Relaxed crystal structures

CsTbCdTe3 (Cmcm), relaxed in PBE:
{"group": "Cmcm", "cell": {"a": 4.558, "b": 17.397, "c": 11.908}, "sites": [["Cs", "4c", 0, 0.2488, 0.25], ["Tb", "4a", 0, 0, 0], ["Cd", "4c", 0, 0.5364, 0.25], ["Te", "4c", 0, 0.9346, 0.25], ["Te", "8f", 0, 0.3801, 0.5476]]}

CsLaTe2 (R-3m), relaxed in PBE:
{"group": "R-3m", "cell": {"a": 4.782, "c": 26.757}, "sites": [["Cs", "3a", 0, 0, 0], ["La", "3b", 0, 0, 0.5], ["Te", "6c", 0, 0, 0.2319]]}

Cs2SiTe3 (C2/m), relaxed in PBE:
{"group": "C2/m", "cell": {"a": 13.87, "b": 8.334, "c": 10.508, "beta": 96.74}, "sites": [["Cs", "4i", 0.1599, 0, 0.5814], ["Cs", "4i", 0.3761, 0, 1.1057], ["Si", "4i", 1.0608, 0, 0.1598], ["Te", "4i", 0.1213, 0, -0.0658], ["Te", "8j", 1.0999, 0.2558, 0.2736]]}

Cs2SiTe3 (C2/m), no spin, relaxed in PBE:
{"group": "C2/m", "cell": {"a": 15.546, "b": 7.961, "c": 11.352, "beta": 124.68}, "sites": [["Cs", "4i", 0.8075, 0, 0.1753], ["Cs", "4i", 0.5887, 0, 0.3722], ["Si", "4i", 0.1146, 0, 0.1773], ["Te", "4i", 0.2917, 0, 0.2245], ["Te", "4i", 0.109, 0, 0.3914], ["Te", "4g", 0, 0.2397, 0]]}

Cs2ZrTe3 (C2/m), no spin, relaxed in PBE:
{"group": "C2/m", "cell": {"a": 16.089, "b": 8.151, "c": 11.396, "beta": 123.85}, "sites": [["Cs", "4i", 0.8237, 0, 0.1899], ["Cs", "4i", 0.587, 0, 0.37], ["Zr", "4i", 0.1187, 0, 0.1791], ["Te", "4i", 0.3032, 0, 0.2255], ["Te", "4i", 0.1211, 0, 0.4178], ["Te", "4g", 0, 0.259, 0]]}

Cs3TaTe4 (Cmc21), relaxed in PBE:
{"group": "Cmc2_1", "cell": {"a": 12.716, "b": 13.888, "c": 9.2}, "sites": [["Cs", "4a", 0, 0.1859, 0.532], ["Cs", "8b", 0.2874, 0.0431, 1.0263], ["Ta", "4a", 0, 0.2601, 0.0268], ["Te", "4a", 0, 0.3903, 0.2352], ["Te", "4a", 0, 0.0862, 0.1409], ["Te", "8b", 0.1693, 0.2819, 0.8662]]}

Cs3NbTe4 (Cmc21), relaxed in PBE:
{"group": "Cmc2_1", "cell": {"a": 12.697, "b": 13.89, "c": 9.198}, "sites": [["Cs", "4a", 0, 0.186, 0.532], ["Cs", "8b", 0.2874, 0.0427, 0.0265], ["Nb", "4a", 0, 0.2599, 0.027], ["Te", "4a", 0, 0.3903, 0.2355], ["Te", "4a", 0, 0.0859, 0.1413], ["Te", "8b", 0.1697, 0.2817, 0.8662]]}

Cs2CdTe2 (Ibam), no spin, relaxed in PBE:
{"group": "Ibam", "cell": {"a": 8.074, "b": 15.561, "c": 7.569}, "sites": [["Cs", "8j", 0.1792, 0.3573, 0], ["Cd", "4a", 0, 0, 0.25], ["Te", "8j", 0.1885, 0.1031, 0]]}

CsNbTe3 (P63mc), relaxed in PBE:
{"group": "P6_3mc", "cell": {"a": 8.303, "c": 6.388}, "sites": [["Cs", "2b", "1/3", "2/3", 0.75], ["Nb", "2a", 0, 0, 0.0345], ["Te", "6c", 0.1615, 0.8385, 0.2559]]}
